Relaxed structures from a DFT study of interstitial H in amorphous In-Zn oxide (In:Zn = 1:3)

They can include metastable forms and reference structures, such as a clean host or a free molecule. Learned potentials proposed many of the starting structures, and made any amorphous part.

A periodic cell (HIn18O81Zn54, charge -1), relaxed in r2SCAN:
154
Lattice="12.4215 0 0 0 12.4215 0 0 0 12.4215" pbc="T T T"
Zn 7.339 4.182 0.116
In 9.561 1.369 0.204
O 3.182 7.256 0.231
Zn 1.274 7.821 0.157
Zn 4.838 11.115 0.239
O 10.383 6.617 0.262
O 0.975 9.856 0.501
Zn 0.823 2.291 0.606
In 3.701 5.114 0.649
O 10.242 11.862 0.581
O 5.922 0.35 0.664
O 1.591 4.419 0.661
Zn 10.599 4.483 0.668
O 0.291 0.287 0.821
O 5.438 9.218 0.791
In 4.4 1.745 0.927
O 11.199 2.531 1.016
O 7.691 7.063 1.511
O 8.12 10.693 1.541
In 2.022 11.906 1.515
O 2.473 1.631 1.631
O 8.704 4.322 1.599
O 4.885 3.588 1.696
Zn 11.005 7.531 1.782
O 0.526 7.219 1.851
Zn 6.199 5.89 1.961
H 11.394 4.78 2.105
In 4.04 8.296 2.052
In 7.149 8.986 2.097
O 3.87 11.2 2.124
Zn 7.203 12.354 2.103
O 8.677 1.196 2.211
Zn 11.575 1.026 2.26
Zn 9.976 10.942 2.293
In 0.675 5.202 2.453
O 4.359 6.238 2.468
Zn 0.596 9.327 2.484
O 11.031 9.338 2.579
Zn 8.803 5.916 2.775
Zn 8.404 2.984 2.946
O 2.392 8.645 3.226
O 1.174 11.123 3.348
Zn 2.136 2.364 3.452
Zn 5.022 3.044 3.488
O 2.324 4.354 3.465
O 10.368 6.677 3.461
O 5.619 8.645 3.62
O 10.763 12.211 3.586
Zn 4.457 12.298 3.635
O 0.322 1.737 3.797
O 7.126 5.758 3.853
O 8.255 8.912 3.857
O 6.419 12.015 3.874
O 6.835 2.55 4.049
O 3.823 1.612 4.131
Zn 9.304 0.802 4.247
Zn 3.824 5.564 4.181
Zn 2.69 10.304 4.238
In 10.166 8.597 4.473
Zn 0.14 12.296 4.508
O 9.6 2.783 4.592
O 12.339 4.74 4.556
Zn 11.562 2.967 4.736
Zn 5.999 10.26 4.746
Zn 1.683 7.767 4.841
Zn 6.746 4.293 5.021
In 7.158 7.565 5.045
O 4.786 4.192 5.108
O 12.202 8.065 5.107
Zn 11.269 6.207 5.213
O 4.213 11.031 5.159
Zn 6.627 0.983 5.264
Zn 1.657 4.554 5.389
O 2.673 6.336 5.654
Zn 3.966 2.572 5.947
O 9.186 7.039 5.921
O 8.434 0.482 6.009
O 2.061 9.366 6.003
O 10.341 9.972 6.037
O 7.092 9.616 6.249
O 2.191 3.053 6.362
In 12.411 9.754 6.399
O 0.322 11.837 6.358
O 5.731 6.912 6.563
O 11.258 2.485 6.711
In 9.166 2.754 6.734
O 5.379 1.488 6.755
O 7.354 3.855 6.785
Zn 3.52 10.376 6.81
In 8.74 10.916 6.919
Zn 3.777 7.368 7.01
O 11.786 5.931 7.119
Zn 11.569 0.656 7.314
Zn 6.538 5.459 7.615
Zn 11.674 4.039 7.849
Zn 1.117 5.989 7.86
In 9.676 6.486 7.862
O 4.529 9.068 7.869
In 6.526 8.485 8.035
Zn 1.745 2.587 8.152
Zn 4.39 0.58 8.291
In 6.512 2.462 8.296
O 9.809 4.405 8.286
O 10.221 11.911 8.263
O 3.192 11.514 8.38
O 2.487 7.072 8.509
O 0.299 9.802 8.462
Zn 1.266 11.716 8.48
O 0.569 1.115 8.579
O 7.657 6.784 8.573
O 8.53 2.116 8.689
O 0.898 4.279 8.842
O 7.939 9.988 8.787
O 3.421 2.121 9.039
O 5.842 4.308 9.122
O 6.064 0.656 9.351
O 10.463 7.561 9.424
Zn 1.034 8.328 9.417
Zn 4.029 10.068 9.509
Zn 11.288 10.718 9.459
Zn 9.268 0.534 9.606
Zn 6.89 11.318 9.811
Zn 9.196 8.882 9.993
Zn 4.258 3.633 10.061
O 5.429 7.432 10.104
In 9.443 3.609 10.226
Zn 12.352 1.204 10.445
Zn 6.545 5.836 10.392
O 2.591 9.12 10.405
In 3.396 7.093 10.504
O 0.385 11.652 10.492
O 10.49 1.694 10.653
O 5.425 10.477 10.748
Zn 2.991 1.276 10.8
O 0.747 6.928 10.847
O 3.176 5.006 10.874
Zn 11.178 6.574 10.909
In 1.023 4.519 10.971
O 10.458 10.037 11.011
O 8.14 12.222 11.035
O 1.346 2.358 11.149
O 11.247 4.549 11.142
O 8.293 5.271 11.064
Zn 6.553 1.204 11.301
Zn 1.897 10.667 11.303
O 4.73 2.242 11.385
Zn 6.082 8.719 11.425
O 8.014 8.728 11.552
O 8.013 2.554 11.704
O 3.123 12.068 11.908
Zn 8.856 10.661 12.075
Zn 8.549 6.937 12.172
Zn 11.835 11.085 12.255
O 5.809 5.394 12.398

A periodic cell (HIn18O81Zn54, charge -1), relaxed in HSE06:
154
Lattice="12.4215 0 0 0 12.4215 0 0 0 12.4215" pbc="T T T"
Zn 7.37 4.176 0.122
In 9.572 1.372 0.201
O 3.185 7.248 0.232
Zn 1.278 7.806 0.161
Zn 4.83 11.118 0.247
O 10.386 6.627 0.264
O 0.961 9.842 0.49
Zn 0.809 2.273 0.602
In 3.703 5.114 0.649
O 10.234 11.867 0.574
O 5.905 0.362 0.676
O 1.598 4.434 0.659
Zn 10.599 4.489 0.67
O 0.287 0.273 0.828
O 5.429 9.221 0.803
In 4.386 1.747 0.918
O 11.194 2.524 1.017
O 7.682 7.07 1.508
O 8.117 10.685 1.545
In 2.021 11.918 1.515
O 2.469 1.629 1.621
O 8.712 4.326 1.614
O 4.84 3.575 1.699
Zn 11.019 7.521 1.797
O 0.534 7.204 1.856
Zn 6.201 5.893 1.965
H 11.408 4.761 2.123
In 4.047 8.285 2.052
In 7.149 8.984 2.096
O 3.852 11.219 2.133
Zn 7.205 12.356 2.1
O 8.683 1.194 2.202
Zn 11.57 1.019 2.262
Zn 9.978 10.94 2.286
In 0.678 5.2 2.448
O 4.36 6.24 2.457
Zn 0.599 9.34 2.469
O 11.034 9.337 2.586
Zn 8.799 5.932 2.776
Zn 8.422 2.971 2.951
O 2.402 8.643 3.212
O 1.179 11.129 3.335
Zn 2.136 2.368 3.44
Zn 5.031 3.036 3.485
O 2.31 4.36 3.461
O 10.368 6.681 3.469
O 5.633 8.642 3.608
O 10.755 12.209 3.586
Zn 4.46 12.299 3.648
O 0.318 1.74 3.796
O 8.268 8.878 3.842
O 7.132 5.761 3.858
O 6.418 12.022 3.874
O 6.842 2.555 4.049
O 3.819 1.617 4.127
Zn 3.82 5.565 4.17
Zn 2.697 10.304 4.215
Zn 9.309 0.797 4.265
In 10.171 8.593 4.471
Zn 0.142 12.293 4.494
O 9.601 2.773 4.614
O 12.335 4.746 4.561
Zn 11.568 2.971 4.747
Zn 6.004 10.257 4.733
Zn 1.685 7.791 4.847
Zn 6.74 4.292 5.023
In 7.174 7.557 5.035
O 4.787 4.197 5.089
O 12.199 8.074 5.12
Zn 11.278 6.215 5.228
O 4.219 11.015 5.154
Zn 6.631 0.988 5.268
Zn 1.66 4.571 5.38
O 2.684 6.353 5.638
Zn 3.962 2.588 5.934
O 9.2 7.033 5.932
O 8.426 0.455 6.011
O 2.042 9.398 5.986
O 10.335 9.961 6.035
O 7.113 9.61 6.226
O 0.296 11.836 6.346
O 2.199 3.089 6.379
In 12.4 9.762 6.396
O 5.756 6.904 6.551
O 11.246 2.495 6.728
In 9.171 2.783 6.743
O 5.38 1.51 6.758
O 7.364 3.865 6.787
Zn 3.523 10.357 6.8
In 8.749 10.914 6.912
Zn 3.799 7.334 7.016
O 11.796 5.936 7.141
Zn 11.563 0.657 7.318
Zn 6.561 5.468 7.64
Zn 11.665 4.053 7.859
Zn 1.118 5.97 7.912
In 9.676 6.495 7.868
O 4.551 9.052 7.857
In 6.546 8.496 7.99
Zn 1.746 2.588 8.154
Zn 4.395 0.589 8.293
In 6.518 2.467 8.287
O 9.801 4.422 8.302
O 10.211 11.915 8.264
O 0.298 9.803 8.448
O 3.207 11.506 8.366
O 2.498 7.065 8.517
Zn 1.278 11.712 8.462
O 0.576 1.103 8.568
O 7.66 6.817 8.563
O 8.529 2.135 8.677
O 7.925 10.001 8.761
O 0.887 4.266 8.869
O 3.411 2.11 9.047
O 5.84 4.294 9.121
O 6.072 0.673 9.342
O 10.441 7.556 9.432
Zn 1.059 8.344 9.412
Zn 4.037 10.049 9.495
Zn 11.292 10.724 9.451
Zn 9.258 0.552 9.603
Zn 6.878 11.32 9.808
Zn 9.177 8.887 9.991
Zn 4.253 3.622 10.062
O 5.408 7.407 10.141
In 9.445 3.617 10.232
Zn 12.349 1.201 10.425
Zn 6.512 5.813 10.429
O 2.602 9.117 10.406
In 3.387 7.082 10.515
O 0.386 11.647 10.486
O 10.486 1.706 10.649
O 5.419 10.476 10.744
Zn 2.978 1.273 10.808
O 0.752 6.928 10.838
O 3.174 5.001 10.88
Zn 11.186 6.577 10.911
In 1.025 4.51 10.988
O 10.441 10.051 10.992
O 8.128 12.222 11.022
O 11.25 4.549 11.148
O 8.287 5.268 11.061
O 1.331 2.356 11.154
Zn 6.553 1.203 11.306
Zn 1.89 10.658 11.312
O 4.719 2.23 11.387
Zn 6.071 8.722 11.427
O 8.003 8.727 11.549
O 8.032 2.547 11.704
O 3.111 12.06 11.916
Zn 8.848 10.67 12.07
Zn 8.555 6.943 12.177
Zn 11.826 11.084 12.242
O 5.814 5.361 12.417

A periodic cell (HIn18O81Zn54, charge -1), relaxed in r2SCAN:
154
Lattice="12.4215 0 0 0 12.4215 0 0 0 12.4215" pbc="T T T"
In 9.243 1.053 0.052
Zn 7.307 4.161 0.099
O 3.201 7.326 0.165
Zn 1.259 7.688 0.202
Zn 4.804 11.161 0.225
O 10.386 6.557 0.304
In 3.769 5.203 0.549
O 0.907 9.79 0.475
O 10.292 11.745 0.51
O 1.752 4.503 0.599
Zn 10.54 4.536 0.629
O 5.935 0.376 0.684
Zn 1.054 2.527 0.66
O 5.421 9.279 0.748
O 0.249 0.646 0.786
In 4.53 1.875 1.032
O 7.607 6.984 1.514
O 8.138 10.684 1.548
In 1.965 12.074 1.452
O 11.796 3.373 1.627
O 8.742 4.303 1.556
O 2.601 1.708 1.684
O 5.114 3.724 1.762
O 0.492 6.955 1.821
Zn 11.045 7.502 1.82
Zn 6.151 5.77 2.002
In 4.018 8.338 2.018
In 7.128 8.954 2.047
O 8.688 1.205 2.087
O 3.797 11.252 2.091
Zn 7.204 12.314 2.158
Zn 11.65 1.345 2.271
Zn 10.02 10.961 2.274
In 0.674 4.968 2.425
O 4.319 6.274 2.43
Zn 0.565 9.438 2.445
O 11.037 9.319 2.596
Zn 8.757 5.915 2.783
Zn 8.429 2.972 2.914
O 2.296 8.667 3.133
O 1.15 11.213 3.246
O 10.376 6.588 3.429
O 10.805 12.341 3.432
Zn 5.051 3.051 3.538
O 2.383 4.273 3.481
Zn 2.2 2.304 3.572
O 5.583 8.662 3.564
Zn 4.465 12.272 3.619
O 8.251 8.78 3.775
O 0.392 1.738 3.887
O 7.103 5.721 3.866
O 6.425 11.986 3.91
O 6.877 2.519 4.03
Zn 3.828 5.555 4.146
Zn 9.388 0.837 4.243
O 3.907 1.599 4.182
Zn 2.641 10.334 4.155
O 9.65 2.842 4.524
O 12.364 4.74 4.461
In 10.118 8.557 4.504
Zn 0.106 12.298 4.48
Zn 11.592 2.978 4.751
Zn 1.61 7.792 4.779
Zn 5.949 10.218 4.779
Zn 6.787 4.247 5.027
In 7.116 7.538 5.043
O 4.808 4.214 5.136
O 12.129 8.064 5.134
O 4.166 11.001 5.122
Zn 11.256 6.165 5.173
Zn 6.653 0.973 5.293
Zn 1.674 4.555 5.371
O 2.633 6.365 5.575
O 8.52 0.624 5.941
O 9.168 6.991 5.897
O 1.968 9.416 5.907
Zn 3.986 2.605 6.002
O 10.231 10.017 6.02
O 7.052 9.446 6.206
O 0.269 11.847 6.318
O 2.193 3.064 6.386
In 12.326 9.784 6.394
O 5.664 6.854 6.553
O 11.269 2.453 6.698
In 9.172 2.682 6.697
O 5.387 1.488 6.779
O 7.376 3.797 6.785
Zn 3.433 10.362 6.773
Zn 3.73 7.359 6.957
In 8.617 10.905 6.996
O 11.765 5.853 7.05
Zn 11.567 0.631 7.346
Zn 6.457 5.383 7.556
Zn 1.08 5.977 7.81
In 9.629 6.401 7.83
O 4.474 9.054 7.815
H 7.201 11.806 7.815
Zn 11.664 3.996 7.851
In 6.468 8.391 8.048
Zn 1.692 2.544 8.164
Zn 4.352 0.6 8.29
In 6.546 2.436 8.315
O 9.811 4.345 8.292
O 3.16 11.523 8.343
O 10.243 11.868 8.288
O 7.613 6.647 8.548
O 2.431 7.082 8.458
O 0.282 9.8 8.451
Zn 1.243 11.701 8.582
O 0.516 1.087 8.677
O 8.563 2.083 8.713
O 0.889 4.279 8.812
O 7.94 9.716 8.859
O 3.375 2.119 9.057
O 5.832 4.276 9.105
O 10.459 7.438 9.396
Zn 1.01 8.312 9.402
O 5.957 0.756 9.455
Zn 4.056 10.101 9.455
Zn 11.242 10.653 9.457
Zn 9.296 0.506 9.58
Zn 6.904 11.357 9.584
Zn 4.23 3.646 10.017
Zn 9.163 8.713 9.991
O 5.463 7.484 10.051
In 9.437 3.567 10.234
Zn 6.581 5.832 10.319
O 2.597 9.14 10.33
In 3.424 7.149 10.427
Zn 12.354 1.151 10.629
O 0.349 11.591 10.556
O 5.461 10.553 10.676
Zn 2.967 1.318 10.847
O 10.457 1.664 10.808
O 3.187 5.078 10.77
O 0.72 6.915 10.841
In 1.048 4.566 10.917
Zn 11.158 6.526 10.912
O 10.46 9.86 10.986
O 8.16 12.134 11.007
O 1.334 2.418 11.149
O 11.254 4.503 11.142
O 8.315 5.227 11.072
Zn 6.403 1.22 11.289
Zn 1.905 10.606 11.326
Zn 6.095 8.8 11.372
O 4.617 2.333 11.469
O 8.013 8.657 11.636
O 7.895 2.512 11.666
O 3.058 12.067 11.903
Zn 8.84 10.506 12.043
Zn 8.523 6.855 12.22
Zn 11.78 10.846 12.188
O 5.809 5.403 12.28

A periodic cell (HIn18O81Zn54, charge -1), relaxed in HSE06:
154
Lattice="12.4215 0 0 0 12.4215 0 0 0 12.4215" pbc="T T T"
In 9.244 1.036 0.026
Zn 7.328 4.158 0.094
O 3.204 7.308 0.166
Zn 1.258 7.657 0.204
Zn 4.795 11.163 0.242
O 10.393 6.573 0.312
In 3.776 5.196 0.548
O 0.873 9.745 0.453
O 10.294 11.735 0.498
O 1.766 4.506 0.593
Zn 10.543 4.552 0.634
O 5.927 0.384 0.685
Zn 1.05 2.533 0.657
O 0.256 0.656 0.801
O 5.409 9.277 0.769
In 4.528 1.873 1.014
O 7.607 7.008 1.523
In 1.974 12.113 1.458
O 11.806 3.393 1.632
O 8.742 4.32 1.565
O 8.134 10.675 1.553
O 2.612 1.725 1.676
O 5.083 3.705 1.752
O 0.495 6.924 1.825
Zn 11.061 7.493 1.849
O 8.698 1.208 2.045
Zn 6.158 5.79 1.998
In 4.022 8.316 2.02
In 7.123 8.962 2.066
O 3.79 11.295 2.099
Zn 7.212 12.321 2.152
Zn 11.655 1.351 2.277
Zn 10.027 10.963 2.265
In 0.687 4.956 2.425
O 4.324 6.268 2.42
Zn 0.567 9.468 2.426
O 11.041 9.321 2.613
Zn 8.752 5.931 2.792
Zn 8.449 2.958 2.899
O 2.302 8.673 3.113
O 1.161 11.227 3.226
O 10.797 12.35 3.428
Zn 5.056 3.051 3.532
O 2.382 4.278 3.48
O 10.364 6.606 3.453
Zn 2.205 2.311 3.565
O 5.583 8.659 3.558
Zn 4.48 12.279 3.64
O 8.249 8.775 3.787
O 0.395 1.748 3.89
O 7.104 5.735 3.873
O 6.436 11.991 3.912
O 6.885 2.526 4.011
Zn 3.832 5.56 4.142
Zn 2.65 10.338 4.133
O 3.907 1.607 4.181
Zn 9.411 0.849 4.269
O 9.66 2.848 4.519
O 12.371 4.749 4.458
In 10.111 8.559 4.515
Zn 0.109 12.301 4.46
Zn 11.6 2.993 4.761
Zn 1.609 7.818 4.777
Zn 5.954 10.214 4.776
Zn 6.792 4.243 5.016
O 4.816 4.218 5.121
In 7.128 7.535 5.054
O 12.122 8.079 5.147
O 4.171 10.991 5.118
Zn 11.277 6.179 5.183
Zn 6.666 0.987 5.289
Zn 1.682 4.573 5.362
O 2.64 6.384 5.557
O 8.525 0.658 5.948
O 9.163 6.998 5.919
O 1.951 9.446 5.887
Zn 3.987 2.622 5.991
O 10.217 10.006 6.035
O 7.048 9.431 6.207
O 0.236 11.843 6.293
O 2.203 3.1 6.403
In 12.317 9.793 6.393
O 5.676 6.843 6.553
O 11.252 2.459 6.706
In 9.169 2.684 6.692
O 5.39 1.505 6.779
O 7.387 3.799 6.776
Zn 3.432 10.351 6.764
Zn 3.738 7.333 6.962
In 8.614 10.885 7.012
O 11.771 5.853 7.064
Zn 11.567 0.629 7.344
Zn 6.471 5.376 7.566
In 9.619 6.399 7.836
O 4.475 9.039 7.808
H 7.225 11.818 7.773
Zn 11.647 4.003 7.856
Zn 1.074 5.955 7.86
In 6.461 8.382 8.036
Zn 1.695 2.543 8.168
Zn 4.362 0.601 8.289
In 6.554 2.432 8.303
O 9.802 4.357 8.309
O 3.171 11.515 8.337
O 10.236 11.87 8.289
O 0.283 9.796 8.439
O 2.435 7.07 8.468
O 7.604 6.655 8.553
Zn 1.257 11.693 8.593
O 0.521 1.072 8.668
O 8.562 2.104 8.707
O 0.871 4.261 8.835
O 7.91 9.709 8.854
O 3.371 2.104 9.062
O 5.835 4.255 9.101
O 5.978 0.751 9.438
O 10.43 7.423 9.401
Zn 1.034 8.32 9.4
Zn 4.052 10.082 9.448
Zn 11.244 10.654 9.442
Zn 9.283 0.522 9.564
Zn 6.898 11.338 9.608
Zn 4.23 3.634 10.013
Zn 9.137 8.703 9.988
O 5.446 7.473 10.067
In 9.435 3.573 10.238
Zn 6.577 5.827 10.323
O 2.602 9.13 10.343
In 3.419 7.135 10.437
Zn 12.348 1.145 10.616
O 0.351 11.58 10.553
O 5.444 10.542 10.683
O 10.45 1.668 10.803
O 3.188 5.07 10.771
O 0.72 6.896 10.832
Zn 2.955 1.316 10.853
In 1.049 4.559 10.928
Zn 11.158 6.52 10.912
O 10.435 9.864 10.955
O 8.162 12.135 11.002
O 1.323 2.416 11.149
O 11.252 4.499 11.149
O 8.316 5.229 11.074
Zn 6.406 1.222 11.279
Zn 6.08 8.796 11.386
Zn 1.896 10.588 11.354
O 4.615 2.314 11.46
O 8.001 8.653 11.632
O 7.907 2.509 11.656
O 3.041 12.058 11.914
Zn 8.833 10.499 12.042
Zn 8.53 6.862 12.238
Zn 11.759 10.808 12.16
O 5.814 5.391 12.302
